Relaxed structures: Pnnm CuSe2(010) on I4/m Hf5Te4(110)

3 cells of CuSe2(010) on 2 of Hf5Te4(110), with [001] along [001]; the film is strained by +1.0% and +0.4% in the plane and −0.6% along its normal. The learned potential PET-MAD placed the film on the substrate, for up to three pairs of terminations. DFT then relaxed up to 6 Å on each side of the interface, with the rest of the substrate held and the rest of the film rigid, and the same atoms of each slab alone.

The interface (12 Cu, 20 Hf, 24 Se and 16 Te atoms), relaxed in r2SCAN+rVV10:
72
Lattice="3.7734 0 0 0 15.0812 0 0 0 40.32" pbc="T T F"
Te 1.885 5.839 7.2
Te 3.772 13.38 7.2
Hf 1.883 0.43 7.619
Hf 3.769 7.97 7.619
Te 3.773 2.562 7.919
Te 1.886 10.103 7.919
Hf 0 5.094 9.303
Hf 1.887 12.634 9.303
Hf 1.883 7.534 9.811
Hf 3.769 15.075 9.811
Hf 1.887 2.426 10.17
Hf 0 9.966 10.17
Te 1.887 5.004 11.523
Te 0 12.544 11.523
Hf 0 7.104 12.189
Hf 1.887 14.645 12.189
Te 0 1.761 12.298
Te 1.887 9.302 12.298
Te 0 5.779 14.765
Te 1.887 13.32 14.765
Hf 0 0.436 14.874
Hf 1.887 7.977 14.874
Te 1.893 2.549 15.479
Te 3.768 10.088 15.53
Hf 1.874 5.131 16.878
Hf 0.026 12.679 16.888
Hf 1.913 0.019 17.315
Hf 3.756 7.523 17.289
Hf 0.009 2.478 17.646
Hf 1.874 9.989 17.713
Te 3.743 5.057 19.058
Te 1.936 12.569 19.088
Te 1.914 1.888 19.722
Te 3.737 9.171 19.772
Hf 0.12 14.673 19.984
Hf 1.833 6.952 20.119
Se 2.149 14.648 21.875
Se 1.748 5.17 22.235
Se 1.558 10.615 22.461
Se 1.638 7.621 22.735
Cu 3.579 3.831 23.214
Cu 3.471 9.242 23.176
Se 1.655 2.329 23.539
Cu 3.222 13.612 23.695
Se 1.327 12.268 24.123
Se 3.52 4.941 25.512
Se 3.424 9.791 25.594
Se 3.49 14.992 25.599
Cu 1.627 1.597 25.912
Cu 1.606 6.289 26.395
Cu 1.536 11.371 26.41
Se 3.512 2.985 26.836
Se 3.461 7.839 26.854
Se 3.461 13.059 27.028
Se 1.594 0.412 28.702
Se 1.594 5.439 28.702
Se 1.594 10.466 28.702
Cu 3.479 3.885 29.43
Cu 3.479 8.912 29.43
Cu 3.479 13.939 29.43
Se 1.591 2.324 30.052
Se 1.591 7.351 30.052
Se 1.591 12.379 30.052
Se 3.478 4.751 31.959
Se 3.478 9.778 31.959
Se 3.478 14.805 31.959
Cu 1.593 1.398 32.317
Cu 1.593 6.425 32.317
Cu 1.593 11.452 32.317
Se 3.478 2.757 33.222
Se 3.478 7.784 33.222
Se 3.478 12.811 33.222

The strained slab of Pnnm CuSe2(010) alone (12 Cu and 24 Se atoms), relaxed in r2SCAN+rVV10:
36
Lattice="3.7734 0 0 0 15.0812 0 0 0 24" pbc="T T F"
Se 1.612 0.279 6.587
Se 1.612 5.306 6.588
Se 1.613 10.334 6.587
Cu 3.499 3.959 7.475
Cu 3.499 8.987 7.476
Cu 3.499 14.013 7.476
Se 1.612 2.335 7.764
Se 1.613 7.363 7.765
Se 1.612 12.39 7.766
Se 3.501 4.896 9.769
Se 3.501 9.923 9.77
Se 3.501 14.95 9.769
Cu 1.614 1.421 10.432
Cu 1.614 6.448 10.431
Cu 1.614 11.475 10.432
Se 3.501 2.956 11.086
Se 3.501 7.983 11.086
Se 3.501 13.011 11.086
Se 1.619 0.449 12.852
Se 1.619 5.476 12.852
Se 1.619 10.503 12.852
Cu 3.504 3.922 13.58
Cu 3.504 8.949 13.58
Cu 3.504 13.976 13.58
Se 1.615 2.362 14.202
Se 1.615 7.389 14.202
Se 1.615 12.416 14.202
Se 3.503 4.788 16.109
Se 3.503 9.815 16.109
Se 3.503 14.842 16.109
Cu 1.617 1.436 16.467
Cu 1.617 6.463 16.467
Cu 1.617 11.49 16.467
Se 3.503 2.795 17.372
Se 3.503 7.822 17.372
Se 3.503 12.849 17.372
